Relaxed structures: Pmn21 WTe2(001) on Fd-3m ZnRh2O4(111)

3 cells of WTe2(001) on 2 of ZnRh2O4(111), with [010] along [1-10]; the film is strained by −0.7% and −4.2% in the plane and +3.0% along its normal. The learned potential PET-MAD placed the film on the substrate, for up to three pairs of terminations. DFT then relaxed up to 6 Å on each side of the interface, with the rest of the substrate held and the rest of the film rigid, and the same atoms of each slab alone.

The interface (80 O, 40 Rh, 24 Te, 12 W and 20 Zn atoms), relaxed in r2SCAN+rVV10:
176
Lattice="-3.0072 5.2085 0 -9.0215 -5.2085 0 0 0 51.2" pbc="T T F"
Rh -3.06 5.176 6.809
Zn -8.978 -1.714 7.952
Zn -6.087 3.428 8.023
O -9.037 -3.63 8.069
O -10.666 -0.806 8.069
O -4.386 4.411 8.104
O -7.41 -0.807 8.194
O -4.621 -0.787 8.197
O -5.997 1.598 8.2
O -9.022 1.732 8.281
O -3.004 1.735 8.281
Rh -6.011 -1.728 9.27
Rh -10.523 0.867 9.275
Rh -7.507 0.865 9.272
Rh -4.516 0.862 9.28
Rh -1.513 0.866 9.292
Rh -3.011 3.463 9.289
O -6.012 -0.001 10.404
O -3.01 5.205 10.398
O -7.411 -2.695 10.465
O -4.623 -2.669 10.475
O -9.046 0.136 10.465
O -2.985 0.137 10.482
O -1.628 2.533 10.465
O -4.379 2.554 10.48
Zn -9.013 -1.734 11.145
Zn -6.02 3.466 11.142
Rh -9.018 1.737 11.736
Rh -3.01 1.734 11.747
Zn -6.014 0 12.358
Zn 0 0 12.358
O -7.402 -4.273 13.02
O -6.014 -1.87 13.02
O -7.634 0.935 13.02
O -4.395 0.935 13.02
O -1.62 0.935 13.02
O -3.007 3.338 13.02
O -9.021 -1.736 13.114
O -3.007 -1.736 13.114
Rh -7.518 -2.604 14.2
Rh -4.511 -2.604 14.2
Rh -9.021 0 14.2
Rh -3.007 0 14.2
Rh -4.511 2.604 14.2
Rh -1.504 2.604 14.2
O -6.014 -3.472 15.285
O -3.007 1.736 15.285
O -9.021 -3.338 15.38
O -10.409 -0.935 15.38
O -7.634 -0.935 15.38
O -4.395 -0.935 15.38
O -1.62 -0.935 15.38
O -6.014 1.87 15.38
Zn -6.014 0 16.041
Zn 0 0 16.041
Rh -9.021 -1.736 16.655
Rh -3.007 -1.736 16.655
Zn -6.014 -3.472 17.269
Zn -3.007 1.736 17.269
O -10.409 -2.537 17.93
O -7.634 -2.537 17.93
O -4.395 -2.537 17.93
O -9.021 -0.134 17.93
O -3.007 -0.134 17.93
O -4.627 2.671 17.93
O -6.014 0 18.025
O 0 0 18.025
Rh -9.021 -3.472 19.11
Rh -10.525 -0.868 19.11
Rh -7.518 -0.868 19.11
Rh -4.511 -0.868 19.11
Rh -1.504 -0.868 19.11
Rh -6.014 1.736 19.11
O -9.021 -1.736 20.196
O -3.007 -1.736 20.196
O -7.634 -4.407 20.291
O -6.014 -1.602 20.291
O -7.402 0.801 20.291
O -4.627 0.801 20.291
O -1.388 0.801 20.291
O -3.007 3.606 20.291
Zn -6.014 -3.472 20.952
Zn -3.007 1.736 20.952
Rh -6.014 0 21.566
Rh 0 0 21.566
Zn -9.021 -1.736 22.18
Zn -3.007 -1.736 22.18
O -9.021 -3.606 22.841
O -10.641 -0.801 22.841
O -7.402 -0.801 22.841
O -4.627 -0.801 22.841
O -1.388 -0.801 22.841
O -6.014 1.602 22.841
O -6.014 -3.472 22.936
O -3.007 1.736 22.936
Rh -7.518 -4.34 24.021
Rh -6.014 -1.736 24.021
Rh -7.518 0.868 24.021
Rh -4.511 0.868 24.021
Rh -1.504 0.868 24.021
Rh -3.007 3.472 24.021
O -6.014 0 25.107
O 0 0 25.107
O -7.402 -2.671 25.201
O -4.627 -2.671 25.201
O -9.021 0.134 25.201
O -3.007 0.134 25.201
O -4.395 2.537 25.201
O -1.62 2.537 25.201
Zn -9.021 -1.736 25.881
Zn -3.006 -1.736 25.86
Rh -6.015 -3.465 26.479
Rh -3.006 1.732 26.475
Zn -12.025 -0.004 27.07
Zn -6.021 0.004 27.073
O -4.406 0.929 27.739
O -1.611 0.931 27.739
O -2.98 3.334 27.741
O -7.412 -4.248 27.766
O -6.017 -1.858 27.753
O -9.018 -1.722 27.846
O -7.638 0.934 27.752
O -6.005 3.471 27.819
Rh -9.028 0.02 28.937
Rh -3.009 -0.003 28.932
Rh -7.505 2.61 28.939
Rh -4.502 2.604 28.928
Rh -1.496 2.592 28.941
Rh -7.51 -2.578 28.956
O -1.557 -0.893 29.884
O -3.002 1.73 29.945
O -5.999 1.839 29.946
O -6.001 -3.452 29.965
O -4.406 -0.931 29.975
O -10.4 -0.98 30.09
O -7.673 -0.901 30.129
Zn -8.995 -5.161 30.232
O -9 -3.276 30.152
Zn -5.994 -0.006 30.281
Rh -8.992 -1.601 31.616
Te -10.083 0.493 32.741
Te -7.16 2.186 32.765
Te -4.125 3.931 32.854
Te -7.124 -1.386 33.409
Te -4.13 0.436 33.386
Te -10.119 -3.022 33.456
W -8.805 -5.075 34.815
W -5.939 -3.428 34.816
W -2.994 -1.695 34.787
W -6.355 0.831 34.996
W -3.362 2.601 35.04
W -9.333 -0.886 35.071
Te -2.126 0.486 36.343
Te -5.165 -1.241 36.421
Te -8.139 -2.962 36.48
Te -11.149 -1.257 37.049
Te -5.163 2.208 37.015
Te -8.118 0.479 37.053
Te -9.675 -3.82 40.161
Te -6.668 -2.083 40.161
Te -3.661 -0.347 40.161
Te -9.692 -0.327 40.745
Te -6.685 1.409 40.745
Te -3.678 3.145 40.745
W -7.879 -3.461 42.17
W -4.872 -1.725 42.17
W -1.865 0.011 42.17
W -10.46 -2.463 42.381
W -7.452 -0.727 42.381
W -4.445 1.009 42.381
Te -11.651 -0.398 43.806
Te -8.644 1.339 43.806
Te -5.637 3.075 43.806
Te -8.659 -2.109 44.388
Te -5.652 -0.373 44.388
Te -2.645 1.363 44.388

The slab of Fd-3m ZnRh2O4(111) alone (80 O, 40 Rh and 20 Zn atoms), relaxed in r2SCAN+rVV10:
140
Lattice="-3.0072 5.2085 0 -9.0215 -5.2085 0 0 0 38.4" pbc="T T F"
Rh -3.06 5.176 6.899
Zn -8.978 -1.714 8.042
Zn -6.087 3.428 8.113
O -9.037 -3.63 8.159
O -10.666 -0.806 8.159
O -4.386 4.411 8.194
O -7.41 -0.807 8.284
O -4.621 -0.787 8.287
O -5.997 1.598 8.29
O -9.022 1.732 8.371
O -3.004 1.735 8.371
Rh -6.011 -1.728 9.36
Rh -10.523 0.867 9.365
Rh -7.507 0.865 9.362
Rh -4.516 0.862 9.37
Rh -1.513 0.866 9.382
Rh -3.011 3.463 9.379
O -6.012 -0.001 10.494
O -3.01 5.205 10.488
O -7.411 -2.695 10.555
O -4.623 -2.669 10.565
O -9.046 0.136 10.555
O -2.985 0.137 10.572
O -1.628 2.533 10.555
O -4.379 2.554 10.57
Zn -9.013 -1.734 11.235
Zn -6.02 3.466 11.232
Rh -9.018 1.737 11.826
Rh -3.01 1.734 11.837
Zn -6.014 0 12.448
Zn 0 0 12.448
O -7.402 -4.273 13.11
O -6.014 -1.87 13.11
O -7.634 0.935 13.11
O -4.395 0.935 13.11
O -1.62 0.935 13.11
O -3.007 3.338 13.11
O -9.021 -1.736 13.204
O -3.007 -1.736 13.204
Rh -7.518 -2.604 14.29
Rh -4.511 -2.604 14.29
Rh -9.021 0 14.29
Rh -3.007 0 14.29
Rh -4.511 2.604 14.29
Rh -1.504 2.604 14.29
O -6.014 -3.472 15.376
O -3.007 1.736 15.376
O -9.021 -3.338 15.47
O -10.409 -0.935 15.47
O -7.634 -0.935 15.47
O -4.395 -0.935 15.47
O -1.62 -0.935 15.47
O -6.014 1.87 15.47
Zn -6.014 0 16.131
Zn 0 0 16.131
Rh -9.021 -1.736 16.745
Rh -3.007 -1.736 16.745
Zn -6.014 -3.472 17.359
Zn -3.007 1.736 17.359
O -10.409 -2.537 18.02
O -7.634 -2.537 18.02
O -4.395 -2.537 18.02
O -9.021 -0.134 18.02
O -3.007 -0.134 18.02
O -4.627 2.671 18.02
O -6.014 0 18.115
O 0 0 18.115
Rh -9.021 -3.472 19.201
Rh -10.525 -0.868 19.201
Rh -7.518 -0.868 19.201
Rh -4.511 -0.868 19.201
Rh -1.504 -0.868 19.201
Rh -6.014 1.736 19.201
O -9.021 -1.736 20.286
O -3.007 -1.736 20.286
O -7.634 -4.407 20.381
O -6.014 -1.602 20.381
O -7.402 0.801 20.381
O -4.627 0.801 20.381
O -1.388 0.801 20.381
O -3.007 3.606 20.381
Zn -6.014 -3.472 21.042
Zn -3.007 1.736 21.042
Rh -6.014 0 21.656
Rh 0 0 21.656
Zn -9.021 -1.736 22.27
Zn -3.007 -1.736 22.27
O -9.021 -3.606 22.931
O -10.641 -0.801 22.931
O -7.402 -0.801 22.931
O -4.627 -0.801 22.931
O -1.388 -0.801 22.931
O -6.014 1.602 22.931
O -6.014 -3.472 23.026
O -3.007 1.736 23.026
Rh -7.518 -4.34 24.111
Rh -6.014 -1.736 24.111
Rh -7.518 0.868 24.111
Rh -4.511 0.868 24.111
Rh -1.504 0.868 24.111
Rh -3.007 3.472 24.111
O -6.014 0 25.197
O 0 0 25.197
O -7.402 -2.671 25.292
O -4.627 -2.671 25.292
O -9.021 0.134 25.292
O -3.007 0.134 25.292
O -4.395 2.537 25.292
O -1.62 2.537 25.292
Zn -9.022 -1.737 25.968
Zn -3.007 -1.736 25.96
Rh -6.01 -3.47 26.563
Rh -3.011 1.734 26.573
Zn -6.011 0.002 27.156
Zn -0.006 -0.003 27.158
O -7.398 -4.271 27.848
O -6.031 -1.864 27.838
O -7.637 0.918 27.838
O -4.406 0.929 27.838
O -9.023 -1.736 27.932
O -3.007 -1.736 27.911
O -1.609 0.948 27.851
O -2.991 3.342 27.851
Rh -7.506 -2.607 29.021
Rh -4.508 -2.602 29.027
Rh -9.019 0.012 29.021
Rh -3.013 -0.006 29.037
Rh -4.519 2.603 29.037
Rh -1.512 2.6 29.038
O -6.011 -3.47 30.046
O -4.422 -0.938 30.06
O -1.601 -0.924 30.061
O -3.012 1.734 30.05
O -6.031 1.85 30.061
O -9.01 -3.331 30.221
O -10.398 -0.928 30.22
O -7.65 -0.944 30.207
Zn -5.977 0.022 30.265
Zn -0.027 -0.015 30.309
Rh -8.958 -1.698 31.507

The strained slab of Pmn21 WTe2(001) alone (24 Te and 12 W atoms), relaxed in r2SCAN+rVV10:
36
Lattice="-3.0072 5.2085 0 -9.0215 -5.2085 0 0 0 25.6" pbc="T T F"
Te -7.608 -3.964 7.022
Te -4.599 -2.226 7.023
Te -1.59 -0.495 7.019
Te -10.594 -2.266 7.627
Te -7.586 -0.528 7.629
Te -4.577 1.208 7.626
W -9.402 -4.335 9.017
W -6.391 -2.598 9.017
W -3.38 -0.858 9.017
W -9.833 -0.113 9.24
W -6.821 1.626 9.24
W -3.817 3.358 9.24
Te -8.637 -2.181 10.624
Te -5.628 -0.444 10.623
Te -2.623 1.293 10.627
Te -11.623 -0.482 11.239
Te -8.614 1.252 11.238
Te -5.609 2.992 11.241
Te -9.932 -3.414 14.358
Te -6.925 -1.678 14.358
Te -3.918 0.058 14.358
Te -9.949 0.078 14.943
Te -6.942 1.814 14.943
Te -3.935 3.55 14.943
W -8.137 -3.056 16.367
W -5.13 -1.32 16.367
W -2.122 0.416 16.367
W -10.717 -2.057 16.578
W -7.71 -0.321 16.578
W -4.703 1.415 16.578
Te -11.909 0.008 18.003
Te -8.902 1.744 18.003
Te -5.895 3.48 18.003
Te -8.916 -1.704 18.585
Te -5.909 0.032 18.585
Te -2.902 1.768 18.585
